Relaxed surfaces of CuSi2P3 (Cc)

Miller indices refer to the conventional cell with roughly a = 6.4 Å, b = 11.1 Å, c = 6.4 Å, beta = 109.5°. A slab's termination, or an adsorbate's site, needn't be the most stable one. Unless it was free, the lattice is the bulk crystal's, which may come from another functional.

A (010) slab with CO added as an adsorbate (CCu4OP12Si8), relaxed in r2SCAN with the first 12 atoms held:
26
Lattice="6.3827 0 0 -2.0867 6.0389 0 0 0 23.4298" pbc="T T F"
P 3.167 2.278 5.771
P -1.02 5.325 5.767
Cu 5.127 3.182 6.346
Si 2.91 0.231 6.469
Si -1.973 5.97 7.64
Si 2.291 2.905 7.702
P 2.283 5.186 7.669
P 0.103 2.212 7.779
Cu 3.232 0.016 9.403
P -0.954 5.225 9.528
P 3.205 2.251 9.636
Si 5.313 2.938 9.591
P 2.161 5.271 11.292
Si 4.269 5.963 11.349
P 0.09 2.211 11.402
Cu 2.193 3.035 11.523
P -0.969 5.257 13.18
Si 1.238 5.93 13.212
P 3.325 2.173 13.27
Si -0.933 2.965 13.277
Si 1.868 3.254 14.487
Cu -2.035 6.016 15.04
P 0.027 2.281 15.129
P 2.157 5.31 15.12
C -1.252 5.451 16.628
O -0.887 5.166 17.664

A (010) slab with CO added as an adsorbate (CCu4OP12Si8), relaxed in r2SCAN with the first 12 atoms held:
26
Lattice="6.3827 0 0 -2.0867 6.0389 0 0 0 23.4298" pbc="T T F"
P 3.167 2.278 5.771
P -1.02 5.325 5.767
Cu 5.127 3.182 6.346
Si 2.91 0.231 6.469
Si -1.973 5.97 7.64
Si 2.291 2.905 7.702
P 2.283 5.186 7.669
P 0.103 2.212 7.779
Cu 3.232 0.016 9.403
P -0.954 5.225 9.528
P 3.205 2.251 9.636
Si 5.313 2.938 9.591
P 2.154 5.291 11.325
Si 4.265 5.974 11.347
P 0.081 2.222 11.426
Cu 2.178 3.045 11.479
P -0.961 5.252 13.181
Si 1.231 5.963 13.245
P 3.249 2.225 13.276
Si -0.971 2.963 13.301
Cu 6.16 0.163 14.647
Si 1.932 3.187 14.826
P -0.067 2.32 15.221
P 2.078 5.359 15.213
C 2.724 2.594 16.476
O 3.17 2.263 17.46

A (010) slab with CO added as an adsorbate (CCu4OP12Si8), relaxed in HSE06+D4 with the first 12 atoms held:
26
Lattice="6.3827 0 0 -2.0867 6.0389 0 0 0 23.4298" pbc="T T F"
P 3.167 2.278 5.771
P -1.02 5.325 5.767
Cu 5.127 3.182 6.346
Si 2.91 0.231 6.469
Si -1.973 5.97 7.64
Si 2.291 2.905 7.702
P 2.283 5.186 7.669
P 0.103 2.212 7.779
Cu 3.232 0.016 9.403
P -0.954 5.225 9.528
P 3.205 2.251 9.636
Si 5.313 2.938 9.591
P 2.171 5.28 11.276
Si 4.265 5.966 11.323
P 0.086 2.204 11.379
Cu 2.188 3.041 11.487
P -0.953 5.251 13.117
Si -0.944 2.97 13.225
Si 1.236 5.943 13.166
P 3.323 2.177 13.255
Si 1.883 3.238 14.498
Cu -2.032 6.01 14.97
P 0.019 2.286 15.076
P 2.144 5.308 15.074
C -1.208 5.44 16.579
O -0.818 5.182 17.603
